Relaxed point defects in BaIrGe3 (I4mm)

Each is one defect in a periodic cell, named by the atoms that it adds and removes. Nearby atoms may have rearranged, and its site needn't be the most stable one. Unless it was free, the lattice is the bulk crystal's, which may come from another functional.

One Ir vacancy (Ba10Ge30Ir9), relaxed in r2SCAN:
49
Lattice="-9.1288 4.5644 0 -4.5644 -9.1288 0 0 -9.1288 10.2325" pbc="T T T"
Ba -4.589 -4.577 0.014
Ba -9.081 -4.508 0.012
Ba -9.164 -0.025 0.018
Ba -13.652 -4.582 0.086
Ge -6.881 -6.865 0.894
Ge -11.411 -2.26 0.922
Ge -6.832 -2.267 0.904
Ge -2.306 -2.309 0.895
Ge -6.799 2.266 0.896
Ge -6.984 -9.14 2.413
Ge -4.578 -6.73 2.438
Ge -11.279 -4.557 2.438
Ge -9.121 2.158 2.432
Ge -9.122 -6.847 2.526
Ge -2.288 -4.565 2.544
Ge -6.841 -4.53 2.54
Ge -4.6 -2.275 2.531
Ge -6.853 -0.03 2.532
Ge -9.096 -2.288 2.556
Ir -9.153 -9.119 3.563
Ir -9.102 -4.578 3.578
Ir -4.558 -4.544 3.578
Ir -9.139 -0.019 3.578
Ge -4.568 -9.137 3.652
Ba -6.82 -11.372 5.104
Ba -6.813 -6.872 5.105
Ba -2.31 -6.893 5.113
Ba -11.442 -6.813 5.11
Ba -6.848 -2.281 5.157
Ge -4.58 -13.693 6.049
Ge -9.138 -9.116 6.043
Ge -9.114 -4.579 6.06
Ge -4.551 -4.561 6.053
Ge -6.844 -13.694 7.632
Ge -9.138 -11.378 7.647
Ge -4.57 -11.591 7.693
Ge -11.445 -9.137 7.656
Ge -7.039 -9.119 7.691
Ge -2.088 -9.138 7.727
Ge -9.13 -6.852 7.654
Ge -4.559 -6.666 7.698
Ge -6.824 -4.557 7.671
Ge -9.118 -2.321 7.67
Ir -11.413 -11.414 8.702
Ir -6.826 -11.378 8.664
Ir -2.307 -11.393 8.68
Ir -6.819 -6.864 8.681
Ir -2.298 -6.878 8.678
Ba -4.595 -9.137 10.134
